Relaxed structures from a DFT study of gaseous Mo(NH3); name: amminemolybdenum

They can include metastable forms and fragments. An ion may have rearranged or come apart. Learned potentials proposed many of the starting structures.

The neutral form of Mo(NH3) (3 H, 1 Mo and 1 N atoms, septet), relaxed in ωB97X-D3(BJ):
5
pbc="F F F"
Mo 0.626 -1.313 1.711
N -0.079 0.166 -0.216
H -0.991 0.579 -0.052
H -0.133 -0.358 -1.083
H 0.578 0.926 -0.36

The cation of Mo(NH3) (3 H, 1 Mo and 1 N atoms, charge +1, sextet), relaxed in ωB97X-D3(BJ):
5
pbc="F F F"
Mo 0.568 -1.184 1.538
N -0.06 0.125 -0.162
H -0.976 0.545 -0.013
H -0.119 -0.382 -1.044
H 0.587 0.897 -0.319

The anion of Mo(NH3) (3 H, 1 Mo and 1 N atoms, charge -1, sextet), relaxed in ωB97X-D3(BJ):
5
pbc="F F F"
Mo 0.606 -1.263 1.64
N -0.075 0.157 -0.204
H -0.993 0.563 -0.028
H -0.126 -0.375 -1.071
H 0.588 0.918 -0.338
